Relaxed structures from a DFT study of atomic H adsorbed on Al-terminated RuAl(100) precovered with 5.6 CH3 per nm²

They can include metastable forms and reference structures, such as a clean host or a free molecule. Learned potentials proposed many of the starting structures, and made any amorphous part.

A slab (Al48C6H19Ru36), relaxed in rev-vdW-DF2 with the first 48 atoms held:
109
Lattice="10.7907 0 0 -4.1503 9.9606 0 0 0 25" pbc="T T F"
Al 0 0 6
Al 4.15 0.83 6
Al 8.3 1.66 6
Al 1.66 2.49 6
Al 5.81 3.32 6
Al -0.83 4.15 6
Al 3.32 4.98 6
Al 7.471 5.81 6
Al 0.83 6.64 6
Al 4.98 7.471 6
Al -1.66 8.3 6
Al 2.49 9.131 6
Ru 2.075 0.415 7.496
Ru 6.225 1.245 7.496
Ru -0.415 2.075 7.496
Ru 3.735 2.905 7.496
Ru 7.886 3.735 7.496
Ru 1.245 4.565 7.496
Ru 5.395 5.395 7.496
Ru -1.245 6.225 7.496
Ru 2.905 7.056 7.496
Ru 7.055 7.886 7.496
Ru 0.415 8.716 7.496
Ru 4.565 9.546 7.496
Al 0 0 8.993
Al 4.15 0.83 8.993
Al 8.3 1.66 8.993
Al 1.66 2.49 8.993
Al 5.81 3.32 8.993
Al -0.83 4.15 8.993
Al 3.32 4.98 8.993
Al 7.471 5.81 8.993
Al 0.83 6.64 8.993
Al 4.98 7.471 8.993
Al -1.66 8.3 8.993
Al 2.49 9.131 8.993
Ru 2.075 0.415 10.489
Ru 6.225 1.245 10.489
Ru -0.415 2.075 10.489
Ru 3.735 2.905 10.489
Ru 7.886 3.735 10.489
Ru 1.245 4.565 10.489
Ru 5.395 5.395 10.489
Ru -1.245 6.225 10.489
Ru 2.905 7.056 10.489
Ru 7.055 7.886 10.489
Ru 0.415 8.716 10.489
Ru 4.565 9.546 10.489
Al 4.167 0.825 11.985
Al 8.296 1.661 11.988
Al 1.648 2.505 11.982
Al 5.791 3.33 11.977
Al -0.833 4.165 11.972
Al 3.337 4.963 11.974
Al 7.499 5.804 11.999
Al 0.809 6.637 12.004
Al 4.971 7.481 11.983
Al -1.675 8.297 11.981
Al 2.492 9.136 11.966
Al -4.13 9.943 11.972
Ru 2.112 0.488 13.523
Ru 6.234 1.262 13.511
Ru -0.422 2.046 13.49
Ru 3.695 2.847 13.543
Ru 7.873 3.713 13.516
Ru 1.262 4.572 13.516
Ru 5.421 5.449 13.525
Ru 2.904 7.042 13.491
Ru 7.013 7.835 13.543
Ru 0.411 8.718 13.51
Ru 4.578 9.559 13.504
Ru -1.241 6.236 13.61
Al -0.82 4.087 14.725
Al -1.7 8.382 14.739
Al 2.498 9.132 14.726
Al 5.774 3.338 14.753
Al 3.353 4.96 14.752
Al -4.122 9.941 14.751
Al 4.209 0.801 15.098
Al 8.301 1.647 15.085
Al 1.607 2.522 15.095
Al 7.444 5.758 15.084
Al 0.895 6.658 15.063
Al 4.922 7.508 15.084
H -1.239 6.245 15.267
C 4.337 0.71 17.092
C 8.315 1.611 17.083
C 1.449 2.575 17.089
C 7.622 5.682 17.074
C 0.823 6.654 17.058
C 4.77 7.603 17.078
H 5.176 0.065 17.407
H 0.551 3.135 17.406
H 8.487 5.067 17.381
H 3.933 8.253 17.389
H 7.548 0.929 17.488
H 9.286 1.279 17.489
H 1.369 1.569 17.536
H 8.111 2.607 17.514
H 0.503 5.677 17.46
H 4.599 6.617 17.541
H 7.765 6.681 17.52
H 1.811 6.867 17.502
H 0.126 7.412 17.456
H 5.681 8.019 17.541
H 3.426 0.293 17.553
H 4.502 1.699 17.553
H 2.316 3.065 17.563
H 6.733 5.245 17.559

A slab (Al48C6H19Ru36), relaxed in rev-vdW-DF2 with the first 48 atoms held:
109
Lattice="10.7907 0 0 -4.1503 9.9606 0 0 0 25" pbc="T T F"
Al 0 0 6
Al 4.15 0.83 6
Al 8.3 1.66 6
Al 1.66 2.49 6
Al 5.81 3.32 6
Al -0.83 4.15 6
Al 3.32 4.98 6
Al 7.471 5.81 6
Al 0.83 6.64 6
Al 4.98 7.471 6
Al -1.66 8.3 6
Al 2.49 9.131 6
Ru 2.075 0.415 7.496
Ru 6.225 1.245 7.496
Ru -0.415 2.075 7.496
Ru 3.735 2.905 7.496
Ru 7.886 3.735 7.496
Ru 1.245 4.565 7.496
Ru 5.395 5.395 7.496
Ru -1.245 6.225 7.496
Ru 2.905 7.056 7.496
Ru 7.055 7.886 7.496
Ru 0.415 8.716 7.496
Ru 4.565 9.546 7.496
Al 0 0 8.993
Al 4.15 0.83 8.993
Al 8.3 1.66 8.993
Al 1.66 2.49 8.993
Al 5.81 3.32 8.993
Al -0.83 4.15 8.993
Al 3.32 4.98 8.993
Al 7.471 5.81 8.993
Al 0.83 6.64 8.993
Al 4.98 7.471 8.993
Al -1.66 8.3 8.993
Al 2.49 9.131 8.993
Ru 2.075 0.415 10.489
Ru 6.225 1.245 10.489
Ru -0.415 2.075 10.489
Ru 3.735 2.905 10.489
Ru 7.886 3.735 10.489
Ru 1.245 4.565 10.489
Ru 5.395 5.395 10.489
Ru -1.245 6.225 10.489
Ru 2.905 7.056 10.489
Ru 7.055 7.886 10.489
Ru 0.415 8.716 10.489
Ru 4.565 9.546 10.489
Al 4.133 0.854 11.999
Al 8.276 1.672 11.972
Al 1.674 2.493 11.972
Al 5.813 3.305 11.981
Al -0.812 4.145 11.982
Al 3.325 4.959 12.004
Al 7.459 5.824 11.985
Al 0.808 6.649 11.974
Al 4.984 7.474 11.966
Al -1.643 8.287 11.977
Al 2.503 9.126 11.983
Al -4.148 9.957 11.988
Ru 2.059 0.395 13.516
Ru 6.195 1.187 13.543
Ru -0.439 2.058 13.491
Ru 7.939 3.797 13.523
Ru 1.244 4.583 13.516
Ru 5.399 5.393 13.51
Ru -1.283 6.166 13.542
Ru 2.893 7.05 13.491
Ru 7.068 7.9 13.511
Ru 0.455 8.76 13.525
Ru 4.573 9.562 13.505
Ru 3.744 2.913 13.61
Al 1.598 2.475 14.725
Al 5.9 3.315 14.739
Al 4.979 7.478 14.726
Al 8.272 1.679 14.751
Al 0.798 6.663 14.752
Al -1.63 8.274 14.752
Al 4.112 0.785 15.084
Al -0.78 4.114 15.095
Al 3.311 5.047 15.063
Al 7.421 5.854 15.098
Al 2.548 9.092 15.084
Al 6.629 9.955 15.085
H 3.752 2.919 15.267
C 3.972 0.919 17.074
C -0.671 3.989 17.089
C 3.334 4.98 17.059
C 7.289 5.939 17.092
C 2.693 8.986 17.078
C 6.593 9.953 17.083
H 3.072 1.48 17.381
H 0.191 3.376 17.407
H 6.374 6.471 17.406
H 3.613 8.46 17.388
H 6.88 0.026 17.541
H 0.959 0.139 17.513
H 10.101 0.791 17.49
H 4.839 1.434 17.522
H 9.222 3.528 17.537
H 2.563 4.299 17.46
H 4.305 4.64 17.457
H 3.139 5.971 17.502
H 1.846 8.451 17.54
H 6.214 8.999 17.488
H 7.251 4.939 17.554
H -0.553 4.978 17.562
H -2.649 6.469 17.551
H -0.24 9.89 17.558

A slab (Al48C6H19Ru36), relaxed in rev-vdW-DF2 with the first 48 atoms held:
109
Lattice="10.7907 0 0 -4.1503 9.9606 0 0 0 25" pbc="T T F"
Al 0 0 6
Al 4.15 0.83 6
Al 8.3 1.66 6
Al 1.66 2.49 6
Al 5.81 3.32 6
Al -0.83 4.15 6
Al 3.32 4.98 6
Al 7.471 5.81 6
Al 0.83 6.64 6
Al 4.98 7.471 6
Al -1.66 8.3 6
Al 2.49 9.131 6
Ru 2.075 0.415 7.496
Ru 6.225 1.245 7.496
Ru -0.415 2.075 7.496
Ru 3.735 2.905 7.496
Ru 7.886 3.735 7.496
Ru 1.245 4.565 7.496
Ru 5.395 5.395 7.496
Ru -1.245 6.225 7.496
Ru 2.905 7.056 7.496
Ru 7.055 7.886 7.496
Ru 0.415 8.716 7.496
Ru 4.565 9.546 7.496
Al 0 0 8.993
Al 4.15 0.83 8.993
Al 8.3 1.66 8.993
Al 1.66 2.49 8.993
Al 5.81 3.32 8.993
Al -0.83 4.15 8.993
Al 3.32 4.98 8.993
Al 7.471 5.81 8.993
Al 0.83 6.64 8.993
Al 4.98 7.471 8.993
Al -1.66 8.3 8.993
Al 2.49 9.131 8.993
Ru 2.075 0.415 10.489
Ru 6.225 1.245 10.489
Ru -0.415 2.075 10.489
Ru 3.735 2.905 10.489
Ru 7.886 3.735 10.489
Ru 1.245 4.565 10.489
Ru 5.395 5.395 10.489
Ru -1.245 6.225 10.489
Ru 2.905 7.056 10.489
Ru 7.055 7.886 10.489
Ru 0.415 8.716 10.489
Ru 4.565 9.546 10.489
Al 4.158 0.843 12.003
Al 8.3 1.656 11.985
Al 1.669 2.502 12.003
Al 5.778 3.332 11.982
Al -0.823 4.151 11.961
Al 3.343 4.955 11.982
Al 7.477 5.805 11.987
Al 0.827 6.638 11.985
Al 4.973 7.474 11.987
Al -1.683 8.309 11.975
Al 2.488 9.137 11.961
Al -4.134 9.942 11.975
Ru 2.098 0.45 13.53
Ru 6.242 1.255 13.512
Ru -0.427 2.057 13.496
Ru 7.895 3.727 13.484
Ru 1.248 4.585 13.512
Ru -1.239 6.238 13.505
Ru 2.894 7.061 13.484
Ru 7.014 7.823 13.539
Ru 0.403 8.697 13.496
Ru 4.574 9.556 13.505
Ru 5.431 5.449 13.561
Ru 3.702 2.856 13.651
Al 5.863 3.346 14.745
Al -0.831 4.151 14.729
Al 3.324 5.039 14.745
Al -1.694 8.312 14.749
Al 2.491 9.13 14.728
Al -4.126 9.934 14.749
Al 4.213 0.737 15.078
Al 8.312 1.653 15.077
Al 1.55 2.512 15.078
Al 7.527 5.779 15.097
Al 0.819 6.648 15.077
Al 4.93 7.511 15.097
H 3.707 2.862 15.31
C 4.345 0.67 17.072
C 8.343 1.656 17.076
C 1.438 2.608 17.072
C 7.694 5.708 17.09
C 0.81 6.679 17.076
C 4.8 7.638 17.09
H 0.498 3.091 17.393
H 8.605 5.17 17.406
H 3.954 8.273 17.406
H 1 9.946 17.393
H 3.417 0.305 17.544
H 9.228 1.136 17.48
H 7.455 1.154 17.496
H 1.455 1.612 17.544
H 4.564 1.654 17.521
H 8.354 2.679 17.491
H 2.264 3.187 17.521
H 0.701 5.665 17.497
H 7.756 6.717 17.533
H 1.744 7.095 17.49
H -0.019 7.285 17.48
H 5.708 8.081 17.533
H 6.838 5.204 17.569
H 4.662 6.653 17.569

A slab (Al48C6H19Ru36), relaxed in rev-vdW-DF2 with the first 48 atoms held:
109
Lattice="10.7907 0 0 -4.1503 9.9606 0 0 0 25" pbc="T T F"
Al 0 0 6
Al 4.15 0.83 6
Al 8.3 1.66 6
Al 1.66 2.49 6
Al 5.81 3.32 6
Al -0.83 4.15 6
Al 3.32 4.98 6
Al 7.471 5.81 6
Al 0.83 6.64 6
Al 4.98 7.471 6
Al -1.66 8.3 6
Al 2.49 9.131 6
Ru 2.075 0.415 7.496
Ru 6.225 1.245 7.496
Ru -0.415 2.075 7.496
Ru 3.735 2.905 7.496
Ru 7.886 3.735 7.496
Ru 1.245 4.565 7.496
Ru 5.395 5.395 7.496
Ru -1.245 6.225 7.496
Ru 2.905 7.056 7.496
Ru 7.055 7.886 7.496
Ru 0.415 8.716 7.496
Ru 4.565 9.546 7.496
Al 0 0 8.993
Al 4.15 0.83 8.993
Al 8.3 1.66 8.993
Al 1.66 2.49 8.993
Al 5.81 3.32 8.993
Al -0.83 4.15 8.993
Al 3.32 4.98 8.993
Al 7.471 5.81 8.993
Al 0.83 6.64 8.993
Al 4.98 7.471 8.993
Al -1.66 8.3 8.993
Al 2.49 9.131 8.993
Ru 2.075 0.415 10.489
Ru 6.225 1.245 10.489
Ru -0.415 2.075 10.489
Ru 3.735 2.905 10.489
Ru 7.886 3.735 10.489
Ru 1.245 4.565 10.489
Ru 5.395 5.395 10.489
Ru -1.245 6.225 10.489
Ru 2.905 7.056 10.489
Ru 7.055 7.886 10.489
Ru 0.415 8.716 10.489
Ru 4.565 9.546 10.489
Al 10.779 0.006 11.992
Al 4.129 0.83 11.984
Al 8.295 1.664 11.967
Al 1.682 2.471 11.967
Al 5.827 3.311 11.993
Al -0.833 4.17 11.994
Al 3.313 4.987 11.986
Al 7.461 5.83 11.986
Al 0.832 6.64 11.975
Al 5.008 7.457 11.969
Al -1.656 8.297 11.994
Al 2.471 9.125 11.994
Ru 2.032 0.38 13.543
Ru 6.206 1.222 13.508
Ru -0.409 2.1 13.496
Ru 3.774 2.957 13.535
Ru 7.9 3.763 13.511
Ru 1.246 4.525 13.494
Ru 5.363 5.339 13.541
Ru 2.945 7.072 13.497
Ru 7.073 7.939 13.549
Ru 4.544 9.529 13.499
Ru -1.247 6.232 13.57
Ru 0.408 8.712 13.569
H -0.482 7.514 14.535
Al 8.292 1.665 14.714
Al 4.115 0.859 14.762
Al 1.689 2.47 14.756
Al 7.431 5.832 14.77
Al 0.993 6.532 14.764
Al 5.01 7.452 14.764
Al 10.678 0.077 15.071
Al 5.869 3.278 15.086
Al -0.82 4.138 15.089
Al 3.311 4.985 15.092
Al 2.496 9.134 15.09
Al -1.881 8.453 15.215
C 10.562 0.184 17.072
C 6.008 3.154 17.08
C -0.792 4.136 17.087
C 3.148 5.07 17.088
C 2.484 9.137 17.089
C -1.523 8.247 17.159
H -0.598 7.673 17.339
H 9.733 0.844 17.383
H 6.863 2.525 17.385
H 2.239 5.606 17.412
H 0.688 0.596 17.527
H 5.109 2.702 17.532
H 0.097 3.626 17.494
H 9.115 3.626 17.509
H 3.095 4.064 17.539
H -0.793 5.16 17.498
H 2.465 8.115 17.506
H 6.233 9.163 17.542
H 3.376 9.633 17.508
H 1.603 9.665 17.493
H 6.144 4.138 17.558
H 4.005 5.583 17.556
H -2.339 7.722 17.683
H -1.397 9.22 17.661

A slab (Al48C6H19Ru36), relaxed in rev-vdW-DF2 with the first 48 atoms held:
109
Lattice="10.7907 0 0 -4.1503 9.9606 0 0 0 25" pbc="T T F"
Al 0 0 6
Al 4.15 0.83 6
Al 8.3 1.66 6
Al 1.66 2.49 6
Al 5.81 3.32 6
Al -0.83 4.15 6
Al 3.32 4.98 6
Al 7.471 5.81 6
Al 0.83 6.64 6
Al 4.98 7.471 6
Al -1.66 8.3 6
Al 2.49 9.131 6
Ru 2.075 0.415 7.496
Ru 6.225 1.245 7.496
Ru -0.415 2.075 7.496
Ru 3.735 2.905 7.496
Ru 7.886 3.735 7.496
Ru 1.245 4.565 7.496
Ru 5.395 5.395 7.496
Ru -1.245 6.225 7.496
Ru 2.905 7.056 7.496
Ru 7.055 7.886 7.496
Ru 0.415 8.716 7.496
Ru 4.565 9.546 7.496
Al 0 0 8.993
Al 4.15 0.83 8.993
Al 8.3 1.66 8.993
Al 1.66 2.49 8.993
Al 5.81 3.32 8.993
Al -0.83 4.15 8.993
Al 3.32 4.98 8.993
Al 7.471 5.81 8.993
Al 0.83 6.64 8.993
Al 4.98 7.471 8.993
Al -1.66 8.3 8.993
Al 2.49 9.131 8.993
Ru 2.075 0.415 10.489
Ru 6.225 1.245 10.489
Ru -0.415 2.075 10.489
Ru 3.735 2.905 10.489
Ru 7.886 3.735 10.489
Ru 1.245 4.565 10.489
Ru 5.395 5.395 10.489
Ru -1.245 6.225 10.489
Ru 2.905 7.056 10.489
Ru 7.055 7.886 10.489
Ru 0.415 8.716 10.489
Ru 4.565 9.546 10.489
Al 4.131 0.843 11.972
Al 8.3 1.673 11.972
Al 1.678 2.478 11.974
Al 5.828 3.313 11.99
Al -0.832 4.151 11.996
Al 3.316 4.992 11.989
Al 7.448 5.825 11.999
Al 0.818 6.636 11.972
Al 5 7.457 11.985
Al -1.647 8.287 11.99
Al 2.494 9.128 11.988
Al 6.628 9.96 11.989
Ru 2.034 0.358 13.528
Ru 6.217 1.23 13.496
Ru -0.404 2.08 13.501
Ru 3.772 2.965 13.528
Ru 7.888 3.791 13.531
Ru 1.244 4.553 13.501
Ru 5.384 5.333 13.54
Ru -1.296 6.201 13.531
Ru 2.909 7.064 13.508
Ru 7.109 7.92 13.539
Ru 0.426 8.729 13.496
Ru 4.558 9.539 13.508
Al 4.121 0.85 14.74
Al 8.296 1.686 14.727
Al 1.689 2.471 14.747
Al 0.805 6.635 14.726
Al 5.019 7.445 14.742
Al 10.744 0.013 15.088
Al 5.86 3.275 15.096
Al -0.821 4.144 15.088
Al 3.29 5.019 15.088
Al 7.421 5.844 15.063
Al -1.599 8.272 15.096
Al 2.489 9.13 15.073
H 7.358 5.886 16.672
C 10.618 0.117 17.078
C 5.918 3.037 17.079
C -0.744 4.093 17.08
C 3.144 5.095 17.078
C -1.356 8.31 17.079
C 2.494 9.123 17.068
H 9.795 0.778 17.398
H 5.051 2.457 17.441
H 6.822 2.484 17.391
H 0.125 3.52 17.447
H 2.212 5.59 17.398
H -0.497 7.69 17.39
H -1.153 9.334 17.441
H 0.751 0.513 17.532
H 9.142 3.633 17.511
H 3.145 4.09 17.532
H -0.677 5.106 17.512
H 3.982 5.65 17.533
H 2.373 8.104 17.474
H 6.289 9.088 17.533
H 3.44 9.517 17.476
H 1.681 9.736 17.489
H 5.925 3.997 17.617
H -2.238 7.934 17.617

A slab (Al48C6H18Ru36), relaxed in rev-vdW-DF2 with the first 48 atoms held:
108
Lattice="10.7907 0 0 -4.1503 9.9606 0 0 0 25" pbc="T T F"
Al 0 0 6
Al 4.15 0.83 6
Al 8.3 1.66 6
Al 1.66 2.49 6
Al 5.81 3.32 6
Al -0.83 4.15 6
Al 3.32 4.98 6
Al 7.471 5.81 6
Al 0.83 6.64 6
Al 4.98 7.471 6
Al -1.66 8.3 6
Al 2.49 9.131 6
Ru 2.075 0.415 7.496
Ru 6.225 1.245 7.496
Ru -0.415 2.075 7.496
Ru 3.735 2.905 7.496
Ru 7.886 3.735 7.496
Ru 1.245 4.565 7.496
Ru 5.395 5.395 7.496
Ru -1.245 6.225 7.496
Ru 2.905 7.056 7.496
Ru 7.055 7.886 7.496
Ru 0.415 8.716 7.496
Ru 4.565 9.546 7.496
Al 0 0 8.993
Al 4.15 0.83 8.993
Al 8.3 1.66 8.993
Al 1.66 2.49 8.993
Al 5.81 3.32 8.993
Al -0.83 4.15 8.993
Al 3.32 4.98 8.993
Al 7.471 5.81 8.993
Al 0.83 6.64 8.993
Al 4.98 7.471 8.993
Al -1.66 8.3 8.993
Al 2.49 9.131 8.993
Ru 2.075 0.415 10.489
Ru 6.225 1.245 10.489
Ru -0.415 2.075 10.489
Ru 3.735 2.905 10.489
Ru 7.886 3.735 10.489
Ru 1.245 4.565 10.489
Ru 5.395 5.395 10.489
Ru -1.245 6.225 10.489
Ru 2.905 7.056 10.489
Ru 7.055 7.886 10.489
Ru 0.415 8.716 10.489
Ru 4.565 9.546 10.489
Al 4.162 0.824 11.99
Al 8.3 1.66 11.992
Al 1.65 2.499 11.99
Al 5.791 3.333 11.98
Al -0.83 4.15 11.97
Al 3.34 4.967 11.98
Al 7.481 5.802 11.99
Al 0.831 6.64 11.992
Al 4.969 7.477 11.99
Al -1.679 8.313 11.978
Al 2.49 9.131 11.97
Al -4.132 9.948 11.978
Ru 2.112 0.471 13.54
Ru 6.233 1.261 13.511
Ru -0.423 2.061 13.508
Ru 3.697 2.849 13.546
Ru 7.874 3.722 13.511
Ru 1.256 4.579 13.511
Ru 5.433 5.452 13.546
Ru -1.238 6.239 13.508
Ru 2.898 7.04 13.511
Ru 7.018 7.829 13.54
Ru 0.405 8.704 13.508
Ru 4.576 9.558 13.508
Al -0.83 4.15 14.732
Al 2.49 9.131 14.73
Al 5.781 3.34 14.759
Al 3.349 4.961 14.759
Al -1.689 8.32 14.751
Al -4.121 9.941 14.751
Al 4.202 0.793 15.093
Al 8.305 1.656 15.08
Al 1.606 2.524 15.092
Al 7.525 5.777 15.092
Al 0.826 6.645 15.08
Al 4.928 7.508 15.093
C 4.327 0.678 17.086
C 8.318 1.643 17.078
C 1.452 2.595 17.086
C 7.678 5.705 17.086
C 0.814 6.658 17.078
C 4.803 7.622 17.086
H 5.168 0.036 17.401
H 0.543 3.138 17.401
H 8.582 5.154 17.401
H 3.97 8.276 17.4
H 3.416 0.248 17.535
H 7.432 1.132 17.492
H 9.205 1.128 17.485
H 1.39 1.589 17.534
H 8.319 2.664 17.497
H 0.842 5.637 17.497
H 7.749 6.711 17.533
H -0.087 7.147 17.485
H 1.686 7.193 17.492
H 5.719 8.039 17.537
H 4.48 1.664 17.558
H 2.311 3.101 17.558
H 6.815 5.207 17.559
H 4.636 6.638 17.557
